Relaxed point defects in ZnInAsSe (R3m)

Each is one defect in a periodic cell, named by the atoms that it adds and removes. Nearby atoms may have rearranged, and its site needn't be the most stable one. Unless it was free, the lattice is the bulk crystal's, which may come from another functional.

One interstitial H atom (As12HIn12Se12Zn12, charge +1), loosely relaxed in r2SCAN+rVV10:
49
Lattice="-8.346 2.4093 -6.7598 -2.0865 -8.4325 -6.7598 -10.4325 1.2046 6.7598" pbc="T T T"
As -10.269 -5.814 -11.246
In -10.378 -3.439 -10.192
Se -4.186 -7.194 -7.578
Se -10.425 -3.585 -7.554
Se -6.249 -3.585 -7.563
Se -8.337 0.042 -7.551
Se -14.623 -3.597 -7.536
Zn -16.715 -4.814 -6.774
Zn -12.53 -4.755 -6.778
Zn -8.326 -4.781 -6.795
Zn -10.429 -1.16 -6.81
Zn -14.601 -1.197 -6.747
As -16.778 -4.797 -4.355
As -12.553 -4.83 -4.365
As -8.315 -4.809 -4.377
As -4.178 -4.802 -4.36
As -10.361 -1.288 -4.38
As -6.244 -1.201 -4.367
As -18.707 -1.124 -4.358
As -12.556 2.443 -4.361
As -14.567 -1.189 -4.337
H -9.597 2.279 -4.152
In -14.675 -6 -3.481
In -10.422 -5.962 -3.481
In -16.66 -2.392 -3.454
In -12.501 -2.44 -3.46
In -14.653 1.224 -3.452
In -6.246 -6.003 -3.414
In -8.265 -2.438 -3.404
In -4.163 -2.398 -3.443
In -6.302 1.16 -3.397
In -10.825 0.927 -3.266
Se -10.41 -5.971 -0.839
Se -12.514 -2.392 -0.804
Se -8.331 -2.401 -0.776
Se -4.173 -2.4 -0.787
Se -14.6 1.22 -0.796
Se -6.26 1.218 -0.77
Se -10.432 1.22 -0.74
Zn -12.503 -7.163 -0.157
Zn -14.607 -3.587 -0.024
Zn -10.446 -3.585 -0.014
Zn -16.69 0.023 -0.031
Zn -12.551 -0.009 0.027
Zn -8.326 -0.015 -0.003
Zn -4.151 -0.004 -0.033
As -12.52 0.012 2.431
As -8.348 0.062 2.404
In -10.41 -1.139 3.317

One interstitial H atom (As24HIn24Se24Zn24, charge -1), relaxed in r2SCAN+rVV10:
97
Lattice="12.519 7.2278 0 12.519 -7.2278 0 -4.173 4.8185 -13.5197" pbc="T T T"
Zn 10.369 1.234 -13.516
Zn -0.011 4.729 -13.507
Zn 4.218 4.739 -13.502
Zn 12.466 4.873 -13.511
Zn 16.762 4.874 -13.509
Zn 6.355 8.478 -13.503
As 14.62 1.211 -11.439
As 8.355 -2.403 -11.106
As 2.103 1.216 -11.114
As 6.276 1.215 -11.1
As 10.435 1.201 -11.099
As -0.006 4.817 -11.089
As 4.211 4.822 -11.086
As 8.361 4.825 -11.104
As 12.535 4.843 -11.096
As 16.7 4.843 -11.091
As 6.285 8.434 -11.087
As 10.445 8.44 -11.106
In 12.605 0.046 -10.312
In 14.62 3.539 -10.31
In 4.12 7.277 -10.303
In 4.189 0.019 -10.191
In 8.356 0 -10.19
In -2.085 3.616 -10.187
In 2.106 3.628 -10.222
In 6.29 3.617 -10.174
In 10.454 3.617 -10.22
In 18.786 3.622 -10.212
In 8.369 7.229 -10.189
In 12.539 7.248 -10.196
Se 12.556 0.024 -7.628
Se 16.688 0.018 -7.621
Se 2.105 3.625 -7.562
Se 10.449 3.63 -7.561
Se 14.623 3.604 -7.627
Se 18.795 3.632 -7.552
Se 10.445 -3.604 -7.539
Se 4.187 0.01 -7.543
Se 8.365 0.009 -7.542
Se 6.279 3.627 -7.53
Se 8.362 7.238 -7.542
Se 12.533 7.242 -7.545
Zn 10.479 -1.176 -6.787
Zn 14.619 -1.182 -6.777
Zn 0.024 2.426 -6.76
Zn 4.183 2.421 -6.755
Zn 8.372 2.424 -6.753
Zn 12.545 2.418 -6.799
Zn 16.701 2.413 -6.792
Zn 20.871 2.422 -6.757
Zn 14.615 6.009 -6.792
Zn 6.255 6.053 -6.77
Zn 6.276 -1.191 -6.731
Zn 10.448 6.035 -6.748
As 10.461 -1.193 -4.364
As 14.668 -1.206 -4.36
As 18.787 -1.191 -4.353
As 12.535 2.418 -4.374
As 16.71 2.426 -4.37
As 14.622 6.015 -4.368
As 12.536 -4.805 -4.344
As 6.279 -1.102 -4.322
As 4.171 2.417 -4.345
As 8.379 2.421 -4.343
As 20.875 2.425 -4.341
As 10.41 6.017 -4.338
In 8.351 -2.379 -3.474
In 12.563 -2.383 -3.467
In 2.099 1.194 -3.455
In 14.625 1.211 -3.473
In 22.97 1.206 -3.461
In 12.523 4.83 -3.471
In 16.739 4.841 -3.474
In 16.75 -2.426 -3.366
In 10.46 1.212 -3.444
In 18.789 1.212 -3.446
In 8.318 4.806 -3.37
In 6.278 1.328 -3.326
H 6.276 3.574 -2.198
Se 8.37 -2.455 -0.812
Se 12.488 -2.382 -0.808
Se 2.115 1.211 -0.797
Se 10.44 1.226 -0.784
Se 14.578 1.243 -0.809
Se 18.787 1.193 -0.79
Se 23.001 1.245 -0.802
Se 16.692 4.767 -0.814
Se 12.582 4.852 -0.811
Se 16.518 -2.295 -0.746
Se 6.276 0.972 -0.717
Se 8.546 4.933 -0.747
Zn 6.271 3.608 -0.548
Zn 10.446 -3.602 -0.007
Zn 0.03 0.025 -0.012
Zn 12.518 0.019 -0.008
Zn 14.611 3.62 -0.011
Zn 18.787 3.601 -0.018

One interstitial Cu atom (As12CuIn12Se12Zn12, charge -1), loosely relaxed in r2SCAN+rVV10:
49
Lattice="-8.346 2.4093 -6.7598 -2.0865 -8.4325 -6.7598 -10.4325 1.2046 6.7598" pbc="T T T"
As -10.389 -5.997 -11.053
In -10.498 -3.582 -10.12
Se -6.311 -3.646 -7.63
Se -4.113 -7.175 -7.522
Se -10.467 -3.599 -7.477
Se -8.266 0.022 -7.523
Se -14.66 -3.893 -7.365
Zn -8.377 -4.841 -6.78
Zn -4.241 -4.776 -6.766
Zn -6.254 -1.291 -6.761
Zn -16.738 -5.017 -6.681
Zn -12.519 -4.89 -6.657
Zn -20.833 -4.802 -6.721
Zn -10.317 -1.155 -6.721
As -14.632 -1.221 -4.729
As -16.716 -4.882 -4.272
As -12.432 -4.794 -4.251
As -8.276 -4.784 -4.346
As -4.227 -4.78 -4.337
As -6.249 -1.277 -4.333
As -18.839 -1.198 -4.275
As -10.446 -1.184 -4.31
As -12.508 2.387 -4.315
In -16.646 -2.387 -3.578
In -12.633 -2.323 -3.523
In -14.586 1.061 -3.523
In -14.551 -5.974 -3.42
In -6.269 1.127 -3.361
In -10.394 1.228 -3.435
In -10.337 -5.971 -3.329
Cu -6.216 -3.592 -3.302
In -3.98 -2.303 -3.337
In -6.273 -6.154 -3.223
In -8.467 -2.364 -3.228
Zn -6.284 -3.624 -0.889
Se -12.63 -2.379 -0.835
Se -14.635 1.091 -0.834
Se -10.422 1.21 -0.781
Se -10.399 -6.013 -0.689
Se -3.934 -2.277 -0.709
Se -6.263 1.162 -0.721
Se -8.624 -2.32 -0.608
Zn -12.524 -0.003 -0.037
Zn -4.072 0.068 0.032
Zn -10.628 -3.567 0.075
Zn -8.412 0.031 0.1
As -12.408 0.06 2.381
As -8.279 0.059 2.506
In -10.358 -1.187 3.339

One interstitial Cu atom (As12CuIn12Se12Zn12, atomic moments summing to 0.6 μB), relaxed in r2SCAN+rVV10:
49
Lattice="-8.346 2.4093 -6.7598 -2.0865 -8.4325 -6.7598 -10.4325 1.2046 6.7598" pbc="T T T"
Zn -10.42 -6.014 -13.482
As -10.375 -5.989 -11.057
In -10.46 -3.577 -10.128
Se -6.279 -3.628 -7.6
Se -4.14 -7.205 -7.515
Se -14.623 -3.783 -7.467
Se -10.434 -3.605 -7.483
Se -8.303 0.018 -7.513
Zn -10.38 -1.176 -6.772
Zn -16.715 -4.93 -6.721
Zn -12.499 -4.852 -6.69
Zn -8.33 -4.812 -6.749
Zn -4.222 -4.798 -6.744
Zn -6.261 -1.261 -6.742
As -14.654 -1.234 -4.605
As -10.513 -1.146 -4.356
As -12.505 2.297 -4.355
As -16.687 -4.877 -4.306
As -12.444 -4.802 -4.28
As -8.272 -4.781 -4.306
As -4.224 -4.808 -4.308
As -6.271 -1.257 -4.306
As -18.822 -1.176 -4.304
In -16.695 -2.417 -3.535
In -12.623 -2.362 -3.484
In -14.616 1.087 -3.482
In -14.549 -5.982 -3.407
In -3.999 -2.312 -3.414
In -10.361 1.239 -3.407
In -6.243 1.162 -3.37
In -6.265 -6.231 -3.347
In -10.354 -5.977 -3.341
Cu -6.257 -3.617 -3.269
In -8.519 -2.319 -3.341
Se -12.597 -2.391 -0.813
Se -4.07 -2.353 -0.779
Se -14.627 1.132 -0.811
Se -10.42 1.211 -0.77
Se -10.41 -6.011 -0.705
Se -8.503 -2.346 -0.7
Se -6.253 1.195 -0.726
Zn -6.287 -3.633 -0.419
Zn -10.549 -3.58 0.041
Zn -12.526 -0.003 -0.039
Zn -4.126 0.024 -0.01
Zn -8.368 0.03 0.067
As -12.405 0.058 2.381
As -8.29 0.058 2.478
In -10.358 -1.182 3.355

One interstitial Cu atom (As24CuIn24Se24Zn24, charge +1), relaxed in r2SCAN+rVV10:
97
Lattice="12.519 7.2278 0 12.519 -7.2278 0 -4.173 4.8185 -13.5197" pbc="T T T"
Zn 2.086 1.208 -13.513
Zn 10.424 1.208 -13.512
Zn -0.004 4.801 -13.51
Zn 4.169 4.804 -13.515
Zn 8.347 4.814 -13.513
Zn 12.51 4.824 -13.51
Zn 16.701 4.824 -13.512
Zn 6.266 8.439 -13.515
Zn 8.341 12.04 -13.513
As 8.342 -2.414 -11.099
As 2.082 1.204 -11.1
As 6.254 1.198 -11.103
As 10.428 1.205 -11.1
As 14.597 1.206 -11.109
As -0.006 4.817 -11.096
As 4.164 4.819 -11.1
As 8.344 4.82 -11.099
As 12.515 4.82 -11.097
As 16.688 4.817 -11.099
As 6.254 8.434 -11.103
As 10.43 8.434 -11.103
In 4.169 -0.002 -10.206
In 8.345 -0.005 -10.209
In 12.516 -0.001 -10.205
In -2.089 3.611 -10.197
In 2.083 3.61 -10.205
In 6.257 3.61 -10.227
In 10.432 3.612 -10.205
In 14.603 3.613 -10.201
In 18.776 3.613 -10.203
In 4.168 7.231 -10.212
In 8.345 7.231 -10.212
In 12.516 7.229 -10.202
Se 4.171 -0.007 -7.553
Se 8.342 -0.009 -7.555
Se 12.515 0 -7.55
Se 16.683 0.002 -7.557
Se 2.081 3.613 -7.551
Se 10.432 3.615 -7.552
Se 8.348 7.23 -7.557
Se 10.431 -3.616 -7.54
Se 6.257 3.615 -7.546
Se 14.603 3.613 -7.544
Se 18.777 3.607 -7.548
Se 12.519 7.228 -7.547
Zn 6.255 -1.211 -6.792
Zn 10.431 -1.207 -6.772
Zn 14.601 -1.207 -6.791
Zn 0 2.408 -6.77
Zn 4.152 2.395 -6.79
Zn 8.362 2.391 -6.794
Zn 12.517 2.408 -6.773
Zn 16.691 2.408 -6.773
Zn 20.862 2.407 -6.773
Zn 10.432 6.026 -6.791
Zn 14.603 6.023 -6.772
Zn 6.257 6.052 -6.797
Cu 6.256 3.615 -4.46
As 6.253 -1.26 -4.371
As 14.549 -1.178 -4.37
As 18.77 -1.173 -4.357
As 4.146 2.396 -4.351
As 8.368 2.389 -4.354
As 10.471 6.049 -4.371
As 12.528 -4.805 -4.347
As 10.411 -1.203 -4.349
As 12.508 2.425 -4.35
As 16.681 2.391 -4.349
As 20.868 2.392 -4.35
As 14.619 6.029 -4.348
In 8.348 -2.43 -3.431
In 12.495 -2.405 -3.427
In 16.595 -2.352 -3.402
In 6.262 1.096 -3.4
In 2.041 1.179 -3.388
In 10.484 1.177 -3.392
In 14.59 1.217 -3.429
In 22.966 1.216 -3.431
In 18.779 1.26 -3.389
In 12.536 4.827 -3.432
In 16.684 4.797 -3.431
In 8.432 4.867 -3.407
Se 8.344 -2.417 -0.788
Se 12.515 -2.409 -0.785
Se 16.688 -2.407 -0.777
Se 2.089 1.204 -0.762
Se 6.255 1.197 -0.774
Se 10.426 1.205 -0.764
Se 14.599 1.203 -0.786
Se 18.777 1.199 -0.764
Se 22.955 1.203 -0.789
Se 8.348 4.822 -0.78
Se 12.52 4.819 -0.789
Se 16.692 4.81 -0.788
Zn 10.431 -3.617 0.001
Zn 6.26 3.613 -0.004
Zn 14.604 3.612 0.001

One interstitial F atom (As12FIn12Se12Zn12, charge +1), loosely relaxed in r2SCAN+rVV10:
49
Lattice="-8.346 2.4093 -6.7598 -2.0865 -8.4325 -6.7598 -10.4325 1.2046 6.7598" pbc="T T T"
As -10.373 -5.985 -11.073
In -10.426 -3.56 -10.232
Se -10.444 -3.587 -7.584
Se -6.288 -3.628 -7.619
Se -4.144 -7.222 -7.542
Se -14.583 -3.635 -7.536
Se -8.324 0.021 -7.54
Zn -8.404 -4.861 -6.923
Zn -16.637 -4.864 -6.754
Zn -12.475 -4.829 -6.794
Zn -4.217 -4.812 -6.758
Zn -10.421 -1.184 -6.806
Zn -6.273 -1.244 -6.756
Zn -8.371 2.393 -6.715
F -6.707 -3.8 -4.812
As -8.304 -4.812 -4.462
As -12.441 -4.747 -4.354
As -14.628 -1.216 -4.389
As -10.476 -1.156 -4.382
As -12.481 2.324 -4.376
As -16.61 -4.832 -4.349
As -4.197 -4.831 -4.334
As -6.28 -1.183 -4.332
As -18.76 -1.131 -4.345
In -16.712 -2.417 -3.485
In -4.181 -2.403 -3.472
In -6.202 1.216 -3.464
In -6.247 -6.162 -3.414
In -14.536 -6.022 -3.424
In -12.545 -2.34 -3.417
In -8.438 -2.33 -3.402
In -14.551 1.149 -3.415
In -10.358 1.23 -3.423
In -10.611 -6.111 -3.228
Se -12.547 -2.402 -0.78
Se -8.344 -2.39 -0.768
Se -4.161 -2.41 -0.822
Se -14.606 1.179 -0.779
Se -10.422 1.199 -0.774
Se -6.231 1.17 -0.818
Se -10.401 -6.001 -0.669
Zn -6.231 -3.61 -0.049
Zn -10.446 -3.542 0.008
Zn -12.518 -0.003 0.002
Zn -8.323 0.033 -0.027
Zn -4.141 -0.018 -0.038
As -12.488 0.013 2.418
As -8.235 0.047 2.413
In -10.386 -1.144 3.337

One interstitial F atom (As12FIn12Se12Zn12, atomic moments summing to 0.7 μB), loosely relaxed in r2SCAN+rVV10:
49
Lattice="-8.346 2.4093 -6.7598 -2.0865 -8.4325 -6.7598 -10.4325 1.2046 6.7598" pbc="T T T"
As -10.415 -6.014 -11.083
In -10.381 -3.608 -10.191
Se -6.261 -3.613 -7.652
Se -4.165 -7.221 -7.54
Se -14.591 -3.62 -7.534
Se -10.425 -3.605 -7.54
Se -8.337 0.003 -7.539
Zn -16.676 -4.845 -6.773
Zn -12.502 -4.822 -6.766
Zn -8.35 -4.82 -6.785
Zn -10.434 -1.193 -6.769
Zn -4.226 -4.798 -6.735
Zn -6.266 -1.257 -6.739
Zn -8.365 2.398 -6.736
F -6.562 -3.78 -5.003
As -16.651 -4.802 -4.362
As -18.748 -1.18 -4.364
As -14.568 -1.187 -4.384
As -12.507 -4.796 -4.339
As -8.378 -4.842 -4.332
As -4.12 -4.845 -4.315
As -10.423 -1.196 -4.35
As -6.253 -1.144 -4.318
As -12.5 2.409 -4.349
In -16.65 -2.383 -3.501
In -4.192 -2.42 -3.478
In -10.527 -6.085 -3.351
In -14.598 -6.029 -3.428
In -6.24 -6.034 -3.43
In -12.508 -2.385 -3.435
In -8.341 -2.392 -3.437
In -14.572 1.198 -3.438
In -10.416 1.209 -3.441
In -6.225 1.248 -3.432
Se -12.54 -2.403 -0.788
Se -8.344 -2.397 -0.782
Se -4.16 -2.401 -0.812
Se -14.61 1.192 -0.791
Se -10.427 1.203 -0.783
Se -6.247 1.207 -0.78
Se -10.431 -6.019 -0.732
Zn -10.451 -3.579 -0.015
Zn -6.242 -3.602 -0.039
Zn -12.519 0.002 -0.009
Zn -8.336 0.01 -0.01
Zn -4.162 -0.007 -0.009
As -12.514 0.007 2.411
As -8.322 -0.013 2.419
In -10.441 -1.197 3.332

One interstitial F atom (As24FIn24Se24Zn24, charge -1), relaxed in r2SCAN+rVV10:
97
Lattice="12.519 7.2278 0 12.519 -7.2278 0 -4.173 4.8185 -13.5197" pbc="T T T"
Zn 6.268 1.213 -13.515
Zn 10.385 1.21 -13.494
Zn -0.009 4.771 -13.496
Zn 4.199 4.769 -13.499
Zn 8.351 4.83 -13.518
Zn 12.496 4.86 -13.501
Zn 16.739 4.862 -13.497
Zn 6.317 8.444 -13.498
Zn 10.44 8.439 -13.516
As 14.618 1.212 -11.248
As 8.351 -2.409 -11.101
As 2.102 1.214 -11.095
As 6.275 1.215 -11.092
As 10.435 1.196 -11.074
As -0.007 4.823 -11.077
As 4.201 4.821 -11.08
As 8.363 4.827 -11.096
As 12.538 4.84 -11.082
As 16.702 4.838 -11.079
As 6.284 8.428 -11.077
As 10.449 8.44 -11.093
In 4.19 0.014 -10.18
In 8.353 -0.007 -10.18
In 12.572 0.025 -10.225
In -2.085 3.617 -10.179
In 2.1 3.627 -10.204
In 6.285 3.62 -10.176
In 10.454 3.616 -10.207
In 14.622 3.581 -10.232
In 18.788 3.616 -10.191
In 8.373 7.23 -10.178
In 12.538 7.242 -10.175
In 4.154 7.253 -10.234
Se 12.547 0.002 -7.559
Se 16.691 0.012 -7.573
Se 2.09 3.622 -7.55
Se 10.451 3.618 -7.553
Se 14.613 3.611 -7.569
Se 10.439 -3.61 -7.534
Se 4.182 -0.006 -7.537
Se 8.357 -0.004 -7.536
Se 6.27 3.614 -7.529
Se 18.785 3.628 -7.535
Se 8.371 7.231 -7.535
Se 12.522 7.234 -7.527
Zn 10.457 -1.192 -6.753
Zn 4.168 2.404 -6.768
Zn 8.372 2.41 -6.763
Zn 12.532 2.408 -6.757
Zn 16.698 2.415 -6.756
Zn 6.264 6.045 -6.776
Zn 14.607 6.019 -6.756
Zn 6.272 -1.192 -6.703
Zn 14.627 -1.202 -6.718
Zn 0.011 2.417 -6.746
Zn 20.869 2.416 -6.747
Zn 10.446 6.016 -6.711
As 18.791 -1.165 -4.373
As 4.148 2.39 -4.369
As 8.391 2.396 -4.365
As 12.513 -4.814 -4.329
As 14.7 -1.25 -4.303
As 10.463 -1.209 -4.334
As 6.275 -1.112 -4.292
As 12.55 2.408 -4.339
As 16.7 2.427 -4.338
As 20.883 2.429 -4.331
As 10.372 5.98 -4.299
As 14.605 6.006 -4.338
In 8.346 -2.38 -3.452
In 2.082 1.193 -3.454
In 14.633 1.174 -3.454
In 18.793 1.222 -3.451
In 22.956 1.175 -3.45
In 16.731 4.844 -3.452
In 12.57 -2.396 -3.447
In 10.462 1.204 -3.449
In 12.503 4.823 -3.448
In 16.83 -2.481 -3.339
In 6.272 1.348 -3.339
In 8.248 4.758 -3.343
F 6.266 3.615 -2.325
Se 8.359 -2.439 -0.787
Se 12.499 -2.396 -0.784
Se 2.103 1.207 -0.787
Se 10.435 1.208 -0.78
Se 14.595 1.231 -0.789
Se 18.789 1.195 -0.783
Se 22.983 1.232 -0.787
Se 12.555 4.83 -0.784
Se 16.694 4.792 -0.788
Se 16.574 -2.34 -0.709
Se 6.266 1.067 -0.707
Se 8.471 4.893 -0.709
Zn 6.259 3.615 -0.234
Zn 0.015 0.009 -0.004
Zn 18.783 3.605 0.001

One interstitial Ni atom (As12In12NiSe12Zn12, charge +2), relaxed in r2SCAN+rVV10:
49
Lattice="-8.346 2.4093 -6.7598 -2.0865 -8.4325 -6.7598 -10.4325 1.2046 6.7598" pbc="T T T"
Zn -10.428 -6.023 -13.496
As -10.433 -6.021 -11.08
In -10.489 -3.629 -10.151
Se -6.279 -3.63 -7.604
Se -4.151 -7.222 -7.513
Se -10.456 -3.612 -7.517
Se -8.326 0.011 -7.512
Se -14.598 -3.635 -7.431
Zn -8.351 -4.821 -6.856
Zn -16.697 -4.868 -6.715
Zn -12.497 -4.859 -6.72
Zn -14.593 -1.204 -6.727
Zn -10.38 -1.217 -6.736
As -8.276 -4.781 -4.399
As -4.213 -4.746 -4.396
As -6.213 -1.275 -4.399
As -16.694 -4.908 -4.308
As -12.443 -4.813 -4.303
As -18.849 -1.163 -4.303
As -14.637 -1.229 -4.316
As -10.416 -1.189 -4.317
As -12.496 2.406 -4.316
Ni -6.221 -3.595 -4.162
In -16.769 -2.459 -3.498
In -14.565 -6.009 -3.394
In -12.534 -2.395 -3.429
In -14.603 1.174 -3.431
In -10.42 1.207 -3.392
In -6.306 1.163 -3.39
In -6.323 -6.122 -3.264
In -10.411 -6.009 -3.294
In -8.453 -2.416 -3.261
In -4.053 -2.339 -3.279
Se -12.529 -2.407 -0.781
Se -14.606 1.192 -0.785
Se -10.446 1.195 -0.75
Se -6.265 1.183 -0.756
Se -10.404 -6.005 -0.69
Se -8.354 -2.397 -0.667
Se -4.142 -2.395 -0.675
Zn -14.618 -3.597 -0.086
Zn -16.679 -0.026 -0.09
Zn -12.541 -0.015 -0.028
Zn -8.367 0.037 0.038
Zn -4.154 0.044 0.025
Zn -10.475 -3.592 0.051
As -12.464 0.027 2.404
As -8.3 0.063 2.456
In -10.394 -1.178 3.368

One interstitial Ni atom (As12In12NiSe12Zn12, charge +4, atomic moments summing to 1.6 μB), relaxed in r2SCAN+rVV10:
49
Lattice="-8.346 2.4093 -6.7598 -2.0865 -8.4325 -6.7598 -10.4325 1.2046 6.7598" pbc="T T T"
As -10.437 -6.004 -11.134
In -10.45 -3.64 -10.158
Se -4.16 -7.214 -7.516
Se -14.6 -3.591 -7.491
Se -10.466 -3.584 -7.536
Se -6.279 -3.601 -7.506
Se -8.347 0.038 -7.518
Zn -8.425 -4.844 -6.86
Zn -16.683 -4.808 -6.771
Zn -12.527 -4.821 -6.771
Zn -10.422 -1.185 -6.78
Ni -6.248 -3.585 -5.028
As -12.469 -4.766 -4.351
As -8.281 -4.761 -4.386
As -4.2 -4.728 -4.376
As -10.437 -1.152 -4.36
As -6.221 -1.234 -4.373
As -12.49 2.41 -4.363
As -16.661 -4.865 -4.337
As -14.612 -1.192 -4.338
As -18.825 -1.127 -4.34
In -16.769 -2.431 -3.544
In -14.561 -6.004 -3.385
In -10.489 -6.049 -3.363
In -12.542 -2.389 -3.406
In -14.605 1.197 -3.402
In -10.444 1.216 -3.375
In -6.307 1.242 -3.397
In -6.296 -6.106 -3.332
In -8.457 -2.373 -3.332
In -4.079 -2.327 -3.33
Se -10.399 -5.988 -0.751
Se -12.507 -2.38 -0.774
Se -14.59 1.228 -0.768
Se -10.439 1.224 -0.755
Se -6.267 1.193 -0.778
Se -8.346 -2.384 -0.732
Se -4.174 -2.392 -0.731
Zn -14.546 -3.616 -0.093
Zn -16.686 0.087 -0.087
Zn -12.497 -7.194 -0.036
Zn -10.438 -3.589 -0.015
Zn -6.267 -3.594 -0.008
Zn -12.523 0.013 -0.03
Zn -8.371 0.031 -0.016
Zn -4.169 0.023 -0.024
As -8.286 0.031 2.404
As -12.46 0.055 2.397
In -10.41 -1.146 3.372

One interstitial Ni atom (As12In12NiSe12Zn12, charge +1, atomic moments summing to 0.8 μB), relaxed in r2SCAN+rVV10:
49
Lattice="-8.346 2.4093 -6.7598 -2.0865 -8.4325 -6.7598 -10.4325 1.2046 6.7598" pbc="T T T"
Zn -10.431 -6.022 -13.489
As -10.426 -6.02 -11.071
In -10.464 -3.617 -10.153
Se -6.278 -3.624 -7.584
Se -4.157 -7.225 -7.52
Se -14.598 -3.637 -7.455
Se -10.449 -3.608 -7.511
Se -8.337 0.013 -7.519
Zn -8.354 -4.825 -6.807
Zn -16.694 -4.857 -6.715
Zn -12.5 -4.851 -6.71
Zn -14.603 -1.207 -6.734
Zn -10.393 -1.207 -6.729
As -8.325 -4.81 -4.367
As -4.197 -4.779 -4.38
As -6.236 -1.247 -4.38
As -16.691 -4.881 -4.305
As -12.464 -4.815 -4.296
As -18.827 -1.176 -4.304
As -14.631 -1.225 -4.32
As -10.435 -1.184 -4.313
As -12.503 2.388 -4.315
Ni -6.241 -3.607 -4.174
In -16.746 -2.444 -3.481
In -14.564 -6.011 -3.411
In -12.53 -2.399 -3.431
In -14.603 1.181 -3.428
In -10.414 1.212 -3.396
In -6.28 1.176 -3.392
In -6.287 -6.114 -3.31
In -10.407 -6.011 -3.326
In -8.434 -2.393 -3.308
In -4.062 -2.345 -3.318
Se -12.523 -2.406 -0.779
Se -14.602 1.195 -0.778
Se -6.261 1.184 -0.75
Se -10.413 -6.012 -0.706
Se -8.357 -2.396 -0.693
Se -4.152 -2.402 -0.699
Se -10.442 1.198 -0.749
Zn -14.614 -3.602 -0.061
Zn -16.689 -0.011 -0.061
Zn -10.465 -3.599 0.047
Zn -12.536 -0.015 -0.003
Zn -8.364 0.028 0.048
Zn -4.153 0.027 0.028
As -12.472 0.021 2.421
As -8.312 0.042 2.463
In -10.396 -1.18 3.351

One interstitial Ni atom (As12In12NiSe12Zn12, charge +3, atomic moments summing to 1 μB), loosely relaxed in r2SCAN+rVV10:
49
Lattice="-8.346 2.4093 -6.7598 -2.0865 -8.4325 -6.7598 -10.4325 1.2046 6.7598" pbc="T T T"
As -10.452 -6.009 -11.132
In -10.43 -3.632 -10.191
Se -10.463 -3.582 -7.556
Se -4.161 -7.215 -7.527
Se -14.597 -3.592 -7.496
Se -6.28 -3.604 -7.497
Se -8.347 0.04 -7.527
Zn -8.43 -4.85 -6.858
Zn -16.683 -4.808 -6.758
Zn -12.516 -4.82 -6.766
Zn -10.422 -1.187 -6.773
Zn -14.608 -1.19 -6.739
Ni -6.228 -3.575 -5.001
As -8.29 -4.767 -4.394
As -4.2 -4.764 -4.366
As -10.443 -1.158 -4.354
As -6.247 -1.222 -4.363
As -12.503 2.405 -4.36
As -16.663 -4.861 -4.332
As -12.468 -4.767 -4.345
As -14.61 -1.191 -4.31
As -18.813 -1.128 -4.324
In -16.747 -2.425 -3.548
In -14.559 -5.997 -3.402
In -10.472 -6.028 -3.368
In -12.528 -2.38 -3.408
In -14.602 1.208 -3.407
In -10.441 1.222 -3.396
In -6.299 1.251 -3.433
In -6.304 -6.102 -3.344
In -8.455 -2.381 -3.34
In -4.095 -2.34 -3.349
Se -10.398 -5.985 -0.752
Se -12.51 -2.384 -0.767
Se -14.598 1.226 -0.766
Se -10.441 1.222 -0.765
Se -6.268 1.19 -0.798
Se -8.341 -2.39 -0.733
Se -4.177 -2.396 -0.74
Zn -14.557 -3.62 -0.083
Zn -16.695 0.077 -0.079
Zn -12.502 -7.195 -0.029
Zn -10.439 -3.588 0.01
Zn -12.526 0.015 -0.015
Zn -8.367 0.031 -0.012
Zn -4.174 0.022 -0.021
As -12.468 0.048 2.407
As -8.289 0.048 2.41
In -10.4 -1.144 3.358
